Relaxed structures from a DFT study of these cases:
- an antiparallel bilayer of HfSe2 in AbC AcB stacking; at -4% biaxial strain, sites lettered from the bottom, anions in capitals
- an antiparallel bilayer of HfSe2 midway between AbC AcB and AbC BaC stacking; at -4% biaxial strain, sites lettered from the bottom, anions in capitals
- an antiparallel bilayer of HfSe2 in AbC CbA stacking; at -4% biaxial strain, sites lettered from the bottom, anions in capitals
- an antiparallel bilayer of HfSe2 sliding from AbC AcB to AbC BaC stacking; at -4% biaxial strain, sites lettered from the bottom, anions in capitals
- an antiparallel bilayer of HfSe2 with its upper layer shifted 1/6 of the cell's long diagonal from AbC CbA stacking; at -4% biaxial strain, sites lettered from the bottom, anions in capitals
- an antiparallel bilayer of HfSe2 with its upper layer shifted 5/12 of the cell's long diagonal from AbC CbA stacking; at -4% biaxial strain, sites lettered from the bottom, anions in capitals

They can include metastable forms, forms that only their symmetry keeps from distorting, and reference structures, such as a clean host or a free molecule. Many lattices were held, and may come from another functional.

A free-standing sheet (1 Hf and 2 Se atoms), relaxed in r2SCAN+rVV10:
3
Lattice="3.1163 -1.7992 0 3.1163 1.7992 0 0 0 18" pbc="T T F"
Se 0 0 7.379
Hf 2.078 0 9
Se 4.155 0 10.621

A free-standing sheet (2 Hf and 4 Se atoms), relaxed in r2SCAN+rVV10:
6
Lattice="3.1163 -1.7992 0 3.1163 1.7992 0 0 0 24" pbc="T T F"
Se 0 0 6.909
Hf 2.078 0 8.531
Se 4.155 0 10.152
Se 4.155 0 13.848
Hf 2.078 0 15.469
Se 0 0 17.091

A free-standing sheet (2 Hf and 4 Se atoms), relaxed in r2SCAN+rVV10 with the layers' lateral shift held:
6
Lattice="3.1163 -1.7992 0 3.1163 1.7992 0 0 0 24" pbc="T T F"
Se 0.001 0 7.026
Hf 2.08 0 8.649
Se 4.151 0 10.27
Se 5.197 0 13.73
Hf 3.114 0 15.352
Se 1.038 0 16.974

A free-standing sheet (2 Hf and 4 Se atoms), relaxed in r2SCAN+rVV10:
6
Lattice="3.1163 -1.7992 0 3.1163 1.7992 0 0 0 24" pbc="T T F"
Se 0 0 7.163
Hf 2.078 0 8.785
Se 4.155 0 10.407
Se 0 0 13.593
Hf 4.155 0 15.215
Se 2.078 0 16.837

A free-standing sheet (2 Hf and 4 Se atoms), relaxed in r2SCAN+rVV10 with the layers' lateral shift held:
6
Lattice="3.1163 -1.7992 0 3.1163 1.7992 0 0 0 24" pbc="T T F"
Se 6.232 0 7.137
Hf 2.077 0 8.76
Se 4.156 0 10.382
Se 0.519 0 13.618
Hf 4.675 0 15.241
Se 2.598 0 16.863

A free-standing sheet (2 Hf and 4 Se atoms), relaxed in r2SCAN+rVV10 with the layers' lateral shift held:
6
Lattice="3.1163 -1.7992 0 3.1163 1.7992 0 0 0 24" pbc="T T F"
Se 0 0 7.121
Hf 2.078 0 8.743
Se 4.155 0 10.365
Se 1.039 0 13.635
Hf 5.194 0 15.257
Se 3.116 0 16.879

A free-standing sheet (1 Hf and 2 Se atoms), relaxed in r2SCAN+rVV10:
3
Lattice="3.0945 -1.7992 0 3.0945 1.7992 0 0 0 18" pbc="T T F"
Se 6.186 0 7.373
Hf 2.063 0 9
Se 4.13 0 10.627

A free-standing sheet (1 Hf and 2 Se atoms), relaxed in r2SCAN+rVV10:
3
Lattice="3.1381 -1.7992 0 3.1381 1.7992 0 0 0 18" pbc="T T F"
Se 0.003 0 7.384
Hf 2.092 0 9
Se 4.181 0 10.616

A free-standing sheet (1 Hf and 2 Se atoms), relaxed in rev-vdW-DF2:
3
Lattice="3.1044 -1.7923 0 3.1044 1.7923 0 0 0 18" pbc="T T F"
Se 0 0 7.352
Hf 2.07 0 9
Se 4.139 0 10.648

A free-standing sheet (2 Hf and 4 Se atoms), relaxed in rev-vdW-DF2:
6
Lattice="3.1044 -1.7923 0 3.1044 1.7923 0 0 0 24" pbc="T T F"
Se 0 0 6.917
Hf 2.07 0 8.567
Se 4.139 0 10.214
Se 4.139 0 13.786
Hf 2.07 0 15.433
Se 0 0 17.083

A free-standing sheet (2 Hf and 4 Se atoms), relaxed in rev-vdW-DF2 with the layers' lateral shift held:
6
Lattice="3.1044 -1.7923 0 3.1044 1.7923 0 0 0 24" pbc="T T F"
Se 0.002 0 7.02
Hf 2.07 0 8.67
Se 4.137 0 10.318
Se 5.176 0 13.682
Hf 3.104 0 15.33
Se 1.033 0 16.98

A free-standing sheet (2 Hf and 4 Se atoms), relaxed in rev-vdW-DF2:
6
Lattice="3.1044 -1.7923 0 3.1044 1.7923 0 0 0 24" pbc="T T F"
Se 0 0 7.152
Hf 2.07 0 8.803
Se 4.139 0 10.451
Se 0 0 13.548
Hf 4.139 0 15.199
Se 2.07 0 16.847

A free-standing sheet (2 Hf and 4 Se atoms), relaxed in rev-vdW-DF2 with the layers' lateral shift held:
6
Lattice="3.1044 -1.7923 0 3.1044 1.7923 0 0 0 24" pbc="T T F"
Se 0 0 7.134
Hf 2.069 0 8.784
Se 4.14 0 10.432
Se 0.516 0 13.567
Hf 4.657 0 15.218
Se 2.588 0 16.866

A free-standing sheet (2 Hf and 4 Se atoms), relaxed in rev-vdW-DF2 with the layers' lateral shift held:
6
Lattice="3.1044 -1.7923 0 3.1044 1.7923 0 0 0 24" pbc="T T F"
Se 0.001 0 7.117
Hf 2.069 0 8.767
Se 4.139 0 10.416
Se 1.035 0 13.584
Hf 5.173 0 15.233
Se 3.105 0 16.883

A free-standing sheet (1 Hf and 2 Se atoms), relaxed in rev-vdW-DF2:
3
Lattice="3.0827 -1.7923 0 3.0827 1.7923 0 0 0 18" pbc="T T F"
Se 6.161 0 7.347
Hf 2.055 0 9
Se 4.115 0 10.653

A free-standing sheet (1 Hf and 2 Se atoms), relaxed in rev-vdW-DF2:
3
Lattice="3.1261 -1.7923 0 3.1261 1.7923 0 0 0 18" pbc="T T F"
Se 0.005 0 7.358
Hf 2.084 0 9
Se 4.164 0 10.642

A free-standing sheet (1 Hf and 2 Se atoms), relaxed in optB86b-vdW:
3
Lattice="3.0998 -1.7897 0 3.0998 1.7897 0 0 0 18" pbc="T T F"
Se 0 0 7.35
Hf 2.067 0 9
Se 4.133 0 10.65

A free-standing sheet (2 Hf and 4 Se atoms), relaxed in optB86b-vdW:
6
Lattice="3.0998 -1.7897 0 3.0998 1.7897 0 0 0 24" pbc="T T F"
Se 0 0 6.912
Hf 2.067 0 8.564
Se 4.133 0 10.213
Se 4.133 0 13.787
Hf 2.067 0 15.436
Se 0 0 17.088

A free-standing sheet (2 Hf and 4 Se atoms), relaxed in optB86b-vdW with the layers' lateral shift held:
6
Lattice="3.0998 -1.7897 0 3.0998 1.7897 0 0 0 24" pbc="T T F"
Se 0.002 0 7.014
Hf 2.067 0 8.666
Se 4.13 0 10.316
Se 5.169 0 13.684
Hf 3.099 0 15.334
Se 1.031 0 16.986

A free-standing sheet (2 Hf and 4 Se atoms), relaxed in optB86b-vdW:
6
Lattice="3.0998 -1.7897 0 3.0998 1.7897 0 0 0 24" pbc="T T F"
Se 0 0 7.143
Hf 2.067 0 8.796
Se 4.133 0 10.446
Se 0 0 13.553
Hf 4.133 0 15.206
Se 2.067 0 16.856

A free-standing sheet (2 Hf and 4 Se atoms), relaxed in optB86b-vdW with the layers' lateral shift held:
6
Lattice="3.0998 -1.7897 0 3.0998 1.7897 0 0 0 24" pbc="T T F"
Se -0.001 0 7.125
Hf 2.066 0 8.777
Se 4.134 0 10.428
Se 0.515 0 13.571
Hf 4.65 0 15.224
Se 2.584 0 16.874

A free-standing sheet (2 Hf and 4 Se atoms), relaxed in optB86b-vdW with the layers' lateral shift held:
6
Lattice="3.0998 -1.7897 0 3.0998 1.7897 0 0 0 24" pbc="T T F"
Se 0.001 0 7.108
Hf 2.066 0 8.76
Se 4.133 0 10.411
Se 1.033 0 13.589
Hf 5.166 0 15.24
Se 3.101 0 16.892

A free-standing sheet (1 Hf and 2 Se atoms), relaxed in optB86b-vdW:
3
Lattice="3.0781 -1.7897 0 3.0781 1.7897 0 0 0 18" pbc="T T F"
Se 6.151 0 7.345
Hf 2.052 0 9
Se 4.109 0 10.655

A free-standing sheet (1 Hf and 2 Se atoms), relaxed in optB86b-vdW:
3
Lattice="3.1215 -1.7897 0 3.1215 1.7897 0 0 0 18" pbc="T T F"
Se 0.005 0 7.356
Hf 2.081 0 9
Se 4.157 0 10.644

A free-standing sheet (1 Hf and 2 Se atoms), relaxed in LDA:
3
Lattice="3.0547 -1.7637 0 3.0547 1.7637 0 0 0 18" pbc="T T F"
Se 0 0 7.366
Hf 2.036 0 9
Se 4.073 0 10.634

A free-standing sheet (2 Hf and 4 Se atoms), relaxed in LDA:
6
Lattice="3.0547 -1.7637 0 3.0547 1.7637 0 0 0 24" pbc="T T F"
Se 0 0 7.012
Hf 2.036 0 8.652
Se 4.073 0 10.287
Se 4.073 0 13.713
Hf 2.036 0 15.348
Se 0 0 16.988

A free-standing sheet (2 Hf and 4 Se atoms), relaxed in LDA with the layers' lateral shift held:
6
Lattice="3.0547 -1.7637 0 3.0547 1.7637 0 0 0 24" pbc="T T F"
Se 0.002 0 7.113
Hf 2.036 0 8.752
Se 4.072 0 10.388
Se 5.092 0 13.612
Hf 3.056 0 15.248
Se 1.016 0 16.887

A free-standing sheet (2 Hf and 4 Se atoms), relaxed in LDA:
6
Lattice="3.0547 -1.7637 0 3.0547 1.7637 0 0 0 24" pbc="T T F"
Se 0 0 7.248
Hf 2.036 0 8.888
Se 4.073 0 10.526
Se 0 0 13.472
Hf 4.073 0 15.115
Se 2.036 0 16.751

A free-standing sheet (2 Hf and 4 Se atoms), relaxed in LDA with the layers' lateral shift held:
6
Lattice="3.0547 -1.7637 0 3.0547 1.7637 0 0 0 24" pbc="T T F"
Se 0 0 7.23
Hf 2.035 0 8.868
Se 4.074 0 10.506
Se 0.508 0 13.493
Hf 4.582 0 15.134
Se 2.547 0 16.77

A free-standing sheet (2 Hf and 4 Se atoms), relaxed in LDA with the layers' lateral shift held:
6
Lattice="3.0547 -1.7637 0 3.0547 1.7637 0 0 0 24" pbc="T T F"
Se 0.001 0 7.214
Hf 2.035 0 8.851
Se 4.073 0 10.489
Se 1.018 0 13.511
Hf 5.09 0 15.149
Se 3.056 0 16.786

A free-standing sheet (1 Hf and 2 Se atoms), relaxed in LDA:
3
Lattice="3.0334 -1.7637 0 3.0334 1.7637 0 0 0 18" pbc="T T F"
Se 6.062 0 7.358
Hf 2.022 0 9
Se 4.049 0 10.642

A free-standing sheet (1 Hf and 2 Se atoms), relaxed in LDA:
3
Lattice="3.0761 -1.7637 0 3.0761 1.7637 0 0 0 18" pbc="T T F"
Se 0.005 0 7.372
Hf 2.051 0 9
Se 4.097 0 10.628

A free-standing sheet (2 Hf and 4 Se atoms), relaxed in r2SCAN+rVV10 with the layers' lateral shift held:
6
Lattice="3.1163 -1.7992 0 3.1163 1.7992 0 0 0 24" pbc="T T F"
Se 3.116 1.797 7.088
Hf 2.078 -0.001 8.71
Se 4.155 0.003 10.331
Se 1.039 0.446 13.669
Hf 5.194 0.451 15.29
Se 3.116 0.452 16.912
